Relaxed surfaces of SbYSe3 (Pnma)

Miller indices refer to the conventional cell with roughly a = 11.3 Å, b = 4.0 Å, c = 11.4 Å. A slab's termination, or an adsorbate's site, needn't be the most stable one. Unless it was free, the lattice is the bulk crystal's, which may come from another functional.

A (100) slab (4 Sb, 12 Se and 4 Y atoms), relaxed in r2SCAN+rVV10:
20
Lattice="3.925 0 0 0 11.4306 0 0 0 26.3153" pbc="T T F"
Se 2.944 1.822 7.43
Se 0.981 5.159 8.197
Y 0.981 0.289 8.702
Sb 2.944 3.771 9.289
Se 2.944 9.859 9.546
Sb 0.981 7.85 10.615
Se 0.981 1.576 11.037
Se 2.944 6.171 11.643
Y 2.944 11.38 12.299
Se 0.981 9.285 12.745
Se 2.944 3.57 13.57
Y 0.981 5.665 14.016
Se 0.981 0.456 14.672
Se 2.944 7.291 15.278
Sb 2.944 2.135 15.701
Se 0.981 4.144 16.769
Sb 0.981 9.486 17.027
Y 2.944 6.004 17.613
Se 2.944 10.874 18.118
Se 0.981 7.538 18.885
